Relaxed structures from a DFT study of atomic H adsorbed on Mo(110) precovered with 14.3 Si per nm²

They can include metastable forms and reference structures, such as a clean host or a free molecule. Learned potentials proposed many of the starting structures, and made any amorphous part.

A slab (Mo100Si25), relaxed in rev-vdW-DF2 with the first 50 atoms held:
125
Lattice="13.6343 0 0 -4.5448 12.8545 0 0 0 22.5" pbc="T T F"
Mo 0 0 6
Mo 2.727 0 6
Mo 5.454 0 6
Mo 8.181 0 6
Mo 10.907 0 6
Mo -0.909 2.571 6
Mo 1.818 2.571 6
Mo 4.545 2.571 6
Mo 7.272 2.571 6
Mo 9.998 2.571 6
Mo -1.818 5.142 6
Mo 0.909 5.142 6
Mo 3.636 5.142 6
Mo 6.363 5.142 6
Mo 9.089 5.142 6
Mo -2.727 7.713 6
Mo 0 7.713 6
Mo 2.727 7.713 6
Mo 5.454 7.713 6
Mo 8.181 7.713 6
Mo -3.636 10.284 6
Mo -0.909 10.284 6
Mo 1.818 10.284 6
Mo 4.545 10.284 6
Mo 7.272 10.284 6
Mo 0.909 1.286 8.226
Mo 3.636 1.286 8.226
Mo 6.363 1.286 8.226
Mo 9.089 1.286 8.226
Mo 11.816 1.286 8.226
Mo 0 3.856 8.226
Mo 2.727 3.856 8.226
Mo 5.454 3.856 8.226
Mo 8.181 3.856 8.226
Mo 10.907 3.856 8.226
Mo -0.909 6.427 8.226
Mo 1.818 6.427 8.226
Mo 4.545 6.427 8.226
Mo 7.272 6.427 8.226
Mo 9.999 6.427 8.226
Mo -1.818 8.998 8.226
Mo 0.909 8.998 8.226
Mo 3.636 8.998 8.226
Mo 6.363 8.998 8.226
Mo 9.089 8.998 8.226
Mo -2.727 11.569 8.226
Mo 0 11.569 8.226
Mo 2.727 11.569 8.226
Mo 5.454 11.569 8.226
Mo 8.181 11.569 8.226
Mo 5.45 0.012 10.432
Mo 10.903 -0.001 10.442
Mo -0.904 2.572 10.442
Mo 4.549 2.559 10.432
Mo 3.647 5.143 10.414
Mo 6.372 5.142 10.427
Mo 9.096 5.136 10.441
Mo -1.809 5.152 10.444
Mo 0.914 5.154 10.435
Mo 2.727 7.713 10.431
Mo 8.182 7.717 10.447
Mo 10.905 7.709 10.447
Mo -0.918 10.284 10.427
Mo 1.807 10.282 10.414
Mo 4.54 10.272 10.435
Mo 7.263 10.274 10.444
Mo 9.992 10.29 10.441
Mo 0.004 0.013 10.462
Mo 2.719 0.007 10.464
Mo 1.823 2.573 10.454
Mo 7.279 2.563 10.464
Mo 9.994 2.558 10.462
Mo 0.001 7.72 10.458
Mo 5.453 7.706 10.459
Mo 3.63 12.852 10.455
Mo 11.816 1.286 12.645
Mo 2.762 3.846 12.608
Mo 0.031 3.873 12.633
Mo 5.464 3.87 12.626
Mo 1.827 6.409 12.635
Mo 4.524 6.422 12.641
Mo 7.257 6.408 12.65
Mo -1.803 9.016 12.65
Mo 0.928 9.002 12.641
Mo 3.625 9.015 12.635
Mo -0.011 11.555 12.626
Mo 2.692 11.579 12.609
Mo 5.423 11.553 12.632
Mo 0.901 1.312 12.742
Mo 3.643 1.288 12.68
Mo 6.355 1.282 12.681
Mo 9.098 1.259 12.742
Mo 8.208 3.865 12.662
Mo 10.934 3.871 12.667
Mo -0.925 6.438 12.705
Mo 9.975 6.402 12.66
Mo 6.379 8.988 12.707
Mo 9.114 9.023 12.66
Mo -2.754 11.561 12.662
Mo 8.155 11.555 12.667
Si 10.787 0.062 14.706
Si -0.784 2.508 14.706
Si 1.666 4.855 14.694
Si 5.699 5.329 14.708
Si 2.723 7.713 14.678
Si 10.875 7.661 14.705
Si 8.221 7.76 14.706
Si -0.237 10.099 14.712
Si 3.801 10.574 14.691
Si 2.434 0.03 14.785
Si 5.095 0.019 14.761
Si 7.583 0.075 14.846
Si 13.405 0.062 14.791
Si 2.414 2.495 14.844
Si 7.569 2.539 14.785
Si 10.23 2.507 14.79
Si 4.904 2.552 14.761
Si 0.188 7.641 14.77
Si 5.255 7.784 14.77
Si -0.691 4.963 14.909
Si 10.501 5.111 14.941
Si 8.066 5.3 14.912
Si -2.607 10.125 14.912
Si 8.593 10.312 14.939
Si 6.156 10.466 14.909

A slab (Mo100Si25), relaxed in rev-vdW-DF2 with the first 50 atoms held:
125
Lattice="13.6343 0 0 -4.5448 12.8545 0 0 0 22.5" pbc="T T F"
Mo 0 0 6
Mo 2.727 0 6
Mo 5.454 0 6
Mo 8.181 0 6
Mo 10.907 0 6
Mo -0.909 2.571 6
Mo 1.818 2.571 6
Mo 4.545 2.571 6
Mo 7.272 2.571 6
Mo 9.998 2.571 6
Mo -1.818 5.142 6
Mo 0.909 5.142 6
Mo 3.636 5.142 6
Mo 6.363 5.142 6
Mo 9.089 5.142 6
Mo -2.727 7.713 6
Mo 0 7.713 6
Mo 2.727 7.713 6
Mo 5.454 7.713 6
Mo 8.181 7.713 6
Mo -3.636 10.284 6
Mo -0.909 10.284 6
Mo 1.818 10.284 6
Mo 4.545 10.284 6
Mo 7.272 10.284 6
Mo 0.909 1.286 8.226
Mo 3.636 1.286 8.226
Mo 6.363 1.286 8.226
Mo 9.089 1.286 8.226
Mo 11.816 1.286 8.226
Mo 0 3.856 8.226
Mo 2.727 3.856 8.226
Mo 5.454 3.856 8.226
Mo 8.181 3.856 8.226
Mo 10.907 3.856 8.226
Mo -0.909 6.427 8.226
Mo 1.818 6.427 8.226
Mo 4.545 6.427 8.226
Mo 7.272 6.427 8.226
Mo 9.999 6.427 8.226
Mo -1.818 8.998 8.226
Mo 0.909 8.998 8.226
Mo 3.636 8.998 8.226
Mo 6.363 8.998 8.226
Mo 9.089 8.998 8.226
Mo -2.727 11.569 8.226
Mo 0 11.569 8.226
Mo 2.727 11.569 8.226
Mo 5.454 11.569 8.226
Mo 8.181 11.569 8.226
Mo 5.457 0.004 10.435
Mo 8.193 0.003 10.435
Mo -0.905 2.574 10.436
Mo 1.817 2.554 10.441
Mo 4.548 2.571 10.422
Mo 7.268 2.583 10.43
Mo 10.001 2.57 10.425
Mo 3.624 5.144 10.437
Mo 6.342 5.152 10.447
Mo 11.793 5.152 10.44
Mo 0 7.712 10.444
Mo 2.719 7.706 10.449
Mo 5.452 7.715 10.434
Mo 8.188 7.709 10.445
Mo -3.62 10.282 10.442
Mo -0.885 10.278 10.45
Mo 1.824 10.286 10.438
Mo -1.808 12.846 10.443
Mo 6.365 12.845 10.441
Mo 0.003 0.003 10.452
Mo 0.904 5.147 10.461
Mo 9.071 5.153 10.453
Mo 10.892 7.715 10.453
Mo 4.536 10.264 10.451
Mo 7.284 10.291 10.452
Mo 3.639 1.284 12.636
Mo 6.383 1.287 12.625
Mo 9.119 1.319 12.627
Mo 2.696 3.824 12.607
Mo -0.005 3.873 12.647
Mo 8.139 3.85 12.625
Mo 10.88 3.857 12.615
Mo -0.92 6.413 12.626
Mo 6.358 9.005 12.631
Mo -2.693 11.542 12.632
Mo 2.771 11.596 12.632
Mo 0.896 1.267 12.692
Mo 11.833 1.317 12.683
Mo 5.395 3.832 12.661
Mo 1.812 6.429 12.725
Mo 4.513 6.439 12.653
Mo 7.244 6.444 12.667
Mo 9.986 6.428 12.733
Mo -1.805 8.964 12.672
Mo 0.947 8.998 12.662
Mo 3.631 8.992 12.692
Mo 9.072 9.024 12.669
Mo 0.048 11.582 12.675
Mo 5.463 11.569 12.664
Mo 8.207 11.583 12.672
Si -1.715 5.006 14.698
Si 6.18 5.215 14.737
Si 3.506 5.274 14.679
Si 0.126 7.715 14.693
Si 5.461 7.678 14.709
Si 1.935 10.215 14.702
Si 7.203 10.35 14.715
Si -1.322 12.731 14.726
Si 6.52 12.727 14.723
Si 3.98 12.776 14.732
Si 3.791 2.758 14.831
Si 1.376 2.855 14.759
Si 0.801 5.251 14.819
Si 8.719 5.345 14.759
Si -2.321 7.368 14.841
Si 8.046 7.894 14.767
Si -3.227 9.739 14.787
Si 4.609 10.134 14.799
Si -0.691 10.201 14.752
Si 1.435 12.695 14.79
Si 8.752 2.649 14.869
Si 6.274 2.655 14.855
Si 11.185 2.719 14.929
Si -3.721 12.139 14.905
Si 13.158 1.318 15.001

A slab (HMo100Si25), relaxed in rev-vdW-DF2 with the first 50 atoms held:
126
Lattice="13.6343 0 0 -4.5448 12.8545 0 0 0 22.5" pbc="T T F"
Mo 0 0 6
Mo 2.727 0 6
Mo 5.454 0 6
Mo 8.181 0 6
Mo 10.907 0 6
Mo -0.909 2.571 6
Mo 1.818 2.571 6
Mo 4.545 2.571 6
Mo 7.272 2.571 6
Mo 9.998 2.571 6
Mo -1.818 5.142 6
Mo 0.909 5.142 6
Mo 3.636 5.142 6
Mo 6.363 5.142 6
Mo 9.089 5.142 6
Mo -2.727 7.713 6
Mo 0 7.713 6
Mo 2.727 7.713 6
Mo 5.454 7.713 6
Mo 8.181 7.713 6
Mo -3.636 10.284 6
Mo -0.909 10.284 6
Mo 1.818 10.284 6
Mo 4.545 10.284 6
Mo 7.272 10.284 6
Mo 0.909 1.286 8.226
Mo 3.636 1.286 8.226
Mo 6.363 1.286 8.226
Mo 9.089 1.286 8.226
Mo 11.816 1.286 8.226
Mo 0 3.856 8.226
Mo 2.727 3.856 8.226
Mo 5.454 3.856 8.226
Mo 8.181 3.856 8.226
Mo 10.907 3.856 8.226
Mo -0.909 6.427 8.226
Mo 1.818 6.427 8.226
Mo 4.545 6.427 8.226
Mo 7.272 6.427 8.226
Mo 9.999 6.427 8.226
Mo -1.818 8.998 8.226
Mo 0.909 8.998 8.226
Mo 3.636 8.998 8.226
Mo 6.363 8.998 8.226
Mo 9.089 8.998 8.226
Mo -2.727 11.569 8.226
Mo 0 11.569 8.226
Mo 2.727 11.569 8.226
Mo 5.454 11.569 8.226
Mo 8.181 11.569 8.226
Mo 5.449 0.012 10.43
Mo 10.905 0.001 10.441
Mo -0.906 2.57 10.441
Mo 4.549 2.559 10.43
Mo 0.909 5.15 10.427
Mo 6.365 5.148 10.43
Mo 9.092 5.134 10.44
Mo 11.813 5.14 10.431
Mo 3.644 5.155 10.429
Mo 2.727 7.713 10.445
Mo 8.187 7.715 10.443
Mo 10.901 7.71 10.444
Mo -3.638 10.292 10.441
Mo -0.912 10.277 10.43
Mo 1.81 10.271 10.429
Mo 4.545 10.276 10.427
Mo 7.275 10.285 10.43
Mo 0.01 0.018 10.462
Mo 2.723 0.008 10.461
Mo 1.826 2.575 10.457
Mo 7.275 2.563 10.461
Mo 9.989 2.552 10.462
Mo 0.004 7.713 10.458
Mo 5.449 7.712 10.458
Mo 3.627 12.851 10.457
Mo 11.817 1.285 12.645
Mo 0.034 3.875 12.638
Mo 2.764 3.851 12.603
Mo 5.455 3.869 12.62
Mo -0.961 6.405 12.644
Mo 6.414 9.021 12.642
Mo 5.419 11.55 12.638
Mo -0.002 11.556 12.62
Mo 2.689 11.575 12.602
Mo 0.902 1.317 12.742
Mo 3.644 1.289 12.686
Mo 6.355 1.281 12.687
Mo 9.097 1.254 12.743
Mo 8.19 3.856 12.655
Mo 10.919 3.859 12.66
Mo 1.813 6.397 12.661
Mo 4.539 6.437 12.682
Mo 7.25 6.412 12.655
Mo 9.96 6.396 12.67
Mo -1.796 9.013 12.655
Mo 0.914 8.988 12.681
Mo 3.639 9.029 12.66
Mo 9.128 9.029 12.669
Mo -2.738 11.569 12.658
Mo 8.169 11.566 12.659
Si 2.735 7.71 14.558
Si 10.794 0.057 14.707
Si -0.79 2.509 14.708
Si 1.664 4.855 14.705
Si 5.711 5.28 14.729
Si -0.1 7.64 14.71
Si 10.896 7.654 14.724
Si 5.564 7.783 14.71
Si 8.201 7.768 14.724
Si -0.251 10.144 14.73
Si 3.793 10.57 14.703
Si 5.07 0.02 14.766
Si 2.405 0.059 14.797
Si 13.402 0.069 14.791
Si 4.931 2.547 14.767
Si 7.6 2.51 14.796
Si 10.239 2.497 14.792
Si 7.552 0.051 14.854
Si 2.449 2.518 14.853
Si -0.697 4.977 14.889
Si 10.503 5.097 14.932
Si 8.087 5.265 14.897
Si -2.628 10.155 14.9
Si 8.59 10.326 14.93
Si 6.153 10.444 14.889
H 2.735 7.712 16.055

A slab (HMo100Si25), relaxed in rev-vdW-DF2 with the first 50 atoms held:
126
Lattice="13.6343 0 0 -4.5448 12.8545 0 0 0 22.5" pbc="T T F"
Mo 0 0 6
Mo 2.727 0 6
Mo 5.454 0 6
Mo 8.181 0 6
Mo 10.907 0 6
Mo -0.909 2.571 6
Mo 1.818 2.571 6
Mo 4.545 2.571 6
Mo 7.272 2.571 6
Mo 9.998 2.571 6
Mo -1.818 5.142 6
Mo 0.909 5.142 6
Mo 3.636 5.142 6
Mo 6.363 5.142 6
Mo 9.089 5.142 6
Mo -2.727 7.713 6
Mo 0 7.713 6
Mo 2.727 7.713 6
Mo 5.454 7.713 6
Mo 8.181 7.713 6
Mo -3.636 10.284 6
Mo -0.909 10.284 6
Mo 1.818 10.284 6
Mo 4.545 10.284 6
Mo 7.272 10.284 6
Mo 0.909 1.286 8.226
Mo 3.636 1.286 8.226
Mo 6.363 1.286 8.226
Mo 9.089 1.286 8.226
Mo 11.816 1.286 8.226
Mo 0 3.856 8.226
Mo 2.727 3.856 8.226
Mo 5.454 3.856 8.226
Mo 8.181 3.856 8.226
Mo 10.907 3.856 8.226
Mo -0.909 6.427 8.226
Mo 1.818 6.427 8.226
Mo 4.545 6.427 8.226
Mo 7.272 6.427 8.226
Mo 9.999 6.427 8.226
Mo -1.818 8.998 8.226
Mo 0.909 8.998 8.226
Mo 3.636 8.998 8.226
Mo 6.363 8.998 8.226
Mo 9.089 8.998 8.226
Mo -2.727 11.569 8.226
Mo 0 11.569 8.226
Mo 2.727 11.569 8.226
Mo 5.454 11.569 8.226
Mo 8.181 11.569 8.226
Mo 5.449 0.021 10.419
Mo 8.174 0 10.448
Mo -0.907 2.569 10.439
Mo 4.543 2.561 10.429
Mo -1.809 5.144 10.44
Mo 6.369 5.141 10.423
Mo 9.094 5.128 10.442
Mo 3.639 5.152 10.428
Mo 2.724 7.718 10.437
Mo 8.185 7.712 10.443
Mo -3.638 10.288 10.45
Mo -0.919 10.278 10.428
Mo 1.805 10.28 10.412
Mo 4.548 10.281 10.418
Mo 7.27 10.276 10.437
Mo 6.358 12.852 10.443
Mo 0.009 0.009 10.465
Mo 2.713 0.008 10.465
Mo 1.824 2.576 10.457
Mo 7.279 2.561 10.463
Mo 9.994 2.554 10.464
Mo 0.911 5.163 10.452
Mo 0.007 7.718 10.473
Mo 5.456 7.705 10.451
Mo 10.907 7.7 10.451
Mo 11.808 1.277 12.643
Mo 0.034 3.855 12.623
Mo 2.757 3.854 12.621
Mo 5.451 3.869 12.607
Mo 9.956 6.388 12.649
Mo 3.644 9.034 12.59
Mo 5.424 11.549 12.63
Mo -0.005 11.578 12.578
Mo 2.696 11.576 12.591
Mo 0.894 1.311 12.74
Mo 3.636 1.294 12.687
Mo 6.348 1.284 12.686
Mo 9.092 1.254 12.74
Mo 8.197 3.852 12.655
Mo 10.942 3.869 12.683
Mo -0.937 6.443 12.725
Mo 1.855 6.414 12.692
Mo 4.531 6.435 12.662
Mo 7.243 6.398 12.653
Mo -1.813 9.018 12.653
Mo 0.933 9.021 12.672
Mo 6.397 8.998 12.675
Mo 9.111 9.014 12.667
Mo -2.744 11.556 12.695
Mo 8.161 11.554 12.662
Si 0.261 7.584 14.632
Si 10.781 0.033 14.706
Si -0.796 2.468 14.703
Si 1.579 4.822 14.711
Si 5.65 5.266 14.722
Si 10.824 7.621 14.679
Si 8.173 7.737 14.72
Si 2.892 7.808 14.69
Si -0.278 10.22 14.669
Si 3.724 10.515 14.696
Si 5.056 -0.001 14.752
Si 7.549 0.037 14.843
Si 13.411 0.03 14.792
Si 2.388 0.08 14.813
Si 7.585 2.497 14.79
Si 10.219 2.468 14.793
Si 4.92 2.561 14.764
Si 5.437 7.75 14.764
Si 2.442 2.509 14.857
Si -0.792 4.893 14.865
Si 8.008 5.24 14.906
Si -2.646 10.042 14.942
Si 8.549 10.291 14.931
Si 6.091 10.423 14.904
Si 10.417 5.065 14.953
H 0.129 7.548 16.125

A slab (HMo100Si25), relaxed in rev-vdW-DF2 with the first 50 atoms held:
126
Lattice="13.6343 0 0 -4.5448 12.8545 0 0 0 22.5" pbc="T T F"
Mo 0 0 6
Mo 2.727 0 6
Mo 5.454 0 6
Mo 8.181 0 6
Mo 10.907 0 6
Mo -0.909 2.571 6
Mo 1.818 2.571 6
Mo 4.545 2.571 6
Mo 7.272 2.571 6
Mo 9.998 2.571 6
Mo -1.818 5.142 6
Mo 0.909 5.142 6
Mo 3.636 5.142 6
Mo 6.363 5.142 6
Mo 9.089 5.142 6
Mo -2.727 7.713 6
Mo 0 7.713 6
Mo 2.727 7.713 6
Mo 5.454 7.713 6
Mo 8.181 7.713 6
Mo -3.636 10.284 6
Mo -0.909 10.284 6
Mo 1.818 10.284 6
Mo 4.545 10.284 6
Mo 7.272 10.284 6
Mo 0.909 1.286 8.226
Mo 3.636 1.286 8.226
Mo 6.363 1.286 8.226
Mo 9.089 1.286 8.226
Mo 11.816 1.286 8.226
Mo 0 3.856 8.226
Mo 2.727 3.856 8.226
Mo 5.454 3.856 8.226
Mo 8.181 3.856 8.226
Mo 10.907 3.856 8.226
Mo -0.909 6.427 8.226
Mo 1.818 6.427 8.226
Mo 4.545 6.427 8.226
Mo 7.272 6.427 8.226
Mo 9.999 6.427 8.226
Mo -1.818 8.998 8.226
Mo 0.909 8.998 8.226
Mo 3.636 8.998 8.226
Mo 6.363 8.998 8.226
Mo 9.089 8.998 8.226
Mo -2.727 11.569 8.226
Mo 0 11.569 8.226
Mo 2.727 11.569 8.226
Mo 5.454 11.569 8.226
Mo 8.181 11.569 8.226
Mo 0.002 0.003 10.442
Mo 2.722 0.005 10.448
Mo 5.447 0.021 10.422
Mo 10.909 0.001 10.439
Mo 1.814 2.576 10.441
Mo 4.542 2.569 10.442
Mo 0.916 5.148 10.442
Mo 6.377 5.146 10.435
Mo 3.645 5.15 10.43
Mo 2.73 7.713 10.441
Mo -3.635 10.281 10.434
Mo -0.917 10.275 10.429
Mo 1.814 10.283 10.412
Mo 4.546 10.277 10.421
Mo 7.269 10.281 10.432
Mo 8.176 0.003 10.453
Mo 7.273 2.565 10.457
Mo 9.987 2.551 10.46
Mo 12.72 2.579 10.454
Mo -1.805 5.141 10.453
Mo 9.096 5.133 10.453
Mo 0.007 7.723 10.453
Mo 5.462 7.709 10.463
Mo 8.178 7.71 10.459
Mo 10.904 7.7 10.457
Mo 2.751 3.868 12.643
Mo 5.465 3.864 12.611
Mo 0.948 9.017 12.646
Mo 3.641 9.015 12.645
Mo 9.119 9.023 12.645
Mo 8.163 11.55 12.637
Mo 0.004 11.56 12.594
Mo 2.699 11.579 12.585
Mo 5.415 11.55 12.642
Mo 0.895 1.28 12.671
Mo 3.613 1.277 12.673
Mo 6.337 1.278 12.697
Mo 9.097 1.258 12.715
Mo 11.827 1.284 12.651
Mo 8.215 3.845 12.663
Mo 0.034 3.859 12.672
Mo 10.918 3.868 12.69
Mo -0.911 6.449 12.684
Mo 1.803 6.413 12.655
Mo 4.531 6.41 12.655
Mo 7.282 6.395 12.713
Mo 9.992 6.414 12.669
Mo -1.787 9.001 12.679
Mo 6.386 9.007 12.661
Mo -2.743 11.565 12.653
Si 10.746 0.069 14.699
Si 2.039 2.6 14.741
Si 4.721 2.6 14.712
Si 11.413 5.293 14.742
Si 8.207 7.735 14.706
Si 2.761 7.821 14.715
Si 5.449 7.781 14.721
Si -0.308 10.216 14.708
Si 3.734 10.629 14.695
Si 2.265 0.132 14.806
Si 4.871 0.068 14.78
Si 13.307 0.095 14.762
Si 7.561 2.474 14.77
Si 10.207 2.513 14.789
Si -0.697 2.57 14.765
Si 10.772 7.688 14.761
Si 0.219 7.79 14.775
Si 7.32 0.039 14.902
Si 7.638 5.02 14.901
Si 5.252 5.207 14.881
Si 0.214 5.33 14.863
Si 2.749 5.312 14.868
Si -2.68 10.162 14.9
Si 8.519 10.281 14.903
Si 6.077 10.42 14.917
H 8.485 5.246 16.125

A slab (Mo100Si25), relaxed in rev-vdW-DF2 with the first 50 atoms held:
125
Lattice="13.6343 0 0 -4.5448 12.8545 0 0 0 22.5" pbc="T T F"
Mo 0 0 6
Mo 2.727 0 6
Mo 5.454 0 6
Mo 8.181 0 6
Mo 10.907 0 6
Mo -0.909 2.571 6
Mo 1.818 2.571 6
Mo 4.545 2.571 6
Mo 7.272 2.571 6
Mo 9.998 2.571 6
Mo -1.818 5.142 6
Mo 0.909 5.142 6
Mo 3.636 5.142 6
Mo 6.363 5.142 6
Mo 9.089 5.142 6
Mo -2.727 7.713 6
Mo 0 7.713 6
Mo 2.727 7.713 6
Mo 5.454 7.713 6
Mo 8.181 7.713 6
Mo -3.636 10.284 6
Mo -0.909 10.284 6
Mo 1.818 10.284 6
Mo 4.545 10.284 6
Mo 7.272 10.284 6
Mo 0.909 1.286 8.226
Mo 3.636 1.286 8.226
Mo 6.363 1.286 8.226
Mo 9.089 1.286 8.226
Mo 11.816 1.286 8.226
Mo 0 3.856 8.226
Mo 2.727 3.856 8.226
Mo 5.454 3.856 8.226
Mo 8.181 3.856 8.226
Mo 10.907 3.856 8.226
Mo -0.909 6.427 8.226
Mo 1.818 6.427 8.226
Mo 4.545 6.427 8.226
Mo 7.272 6.427 8.226
Mo 9.999 6.427 8.226
Mo -1.818 8.998 8.226
Mo 0.909 8.998 8.226
Mo 3.636 8.998 8.226
Mo 6.363 8.998 8.226
Mo 9.089 8.998 8.226
Mo -2.727 11.569 8.226
Mo 0 11.569 8.226
Mo 2.727 11.569 8.226
Mo 5.454 11.569 8.226
Mo 8.181 11.569 8.226
Mo 2.705 0.008 10.443
Mo 5.434 0.012 10.428
Mo 10.892 0.007 10.436
Mo 13.616 0.005 10.44
Mo -2.71 7.706 10.436
Mo 2.749 7.701 10.429
Mo 5.476 7.705 10.444
Mo 8.2 7.708 10.441
Mo -3.637 10.285 10.42
Mo -0.908 10.285 10.411
Mo 1.819 10.283 10.403
Mo 4.546 10.282 10.412
Mo 7.274 10.283 10.42
Mo 8.163 0.001 10.451
Mo 1.804 2.579 10.453
Mo 4.528 2.572 10.453
Mo 7.261 2.566 10.465
Mo 9.979 2.564 10.469
Mo 12.716 2.58 10.456
Mo -1.798 5.149 10.47
Mo 0.92 5.147 10.466
Mo 3.653 5.141 10.454
Mo 6.377 5.135 10.454
Mo 9.099 5.133 10.456
Mo 0.019 7.712 10.451
Mo -1.771 9.021 12.617
Mo 0.956 9 12.603
Mo 3.658 9.014 12.592
Mo 6.406 9.005 12.622
Mo 9.131 9.016 12.63
Mo 5.41 11.548 12.616
Mo -2.766 11.562 12.621
Mo -0.018 11.554 12.587
Mo 2.682 11.567 12.604
Mo 8.143 11.552 12.63
Mo 0.857 1.284 12.679
Mo 3.585 1.275 12.678
Mo 6.308 1.275 12.668
Mo 9.047 1.254 12.73
Mo 11.787 1.283 12.658
Mo 8.178 3.848 12.696
Mo 0.002 3.865 12.697
Mo 2.729 3.856 12.688
Mo 5.453 3.856 12.689
Mo 10.907 3.856 12.697
Mo 1.873 6.439 12.669
Mo 4.597 6.438 12.68
Mo 7.325 6.429 12.68
Mo 10.03 6.43 12.659
Mo -0.866 6.458 12.731
Si 5.011 0.024 14.731
Si 10.671 0.082 14.701
Si 13.286 0.096 14.75
Si -2.495 7.635 14.702
Si 8.526 7.622 14.75
Si 3.167 7.691 14.735
Si -0.162 10.062 14.677
Si 3.802 10.51 14.679
Si 2.295 0.072 14.765
Si 7.533 0.089 14.827
Si 1.825 2.558 14.77
Si 4.509 2.568 14.77
Si 7.178 2.619 14.777
Si 9.941 2.579 14.794
Si 12.646 2.617 14.77
Si -1.775 5.142 14.793
Si 1 5.094 14.777
Si 3.665 5.147 14.771
Si 9.16 5.102 14.77
Si 6.353 5.156 14.771
Si 0.645 7.625 14.827
Si 5.883 7.644 14.766
Si -2.543 10.154 14.866
Si 8.637 10.285 14.882
Si 6.184 10.419 14.865
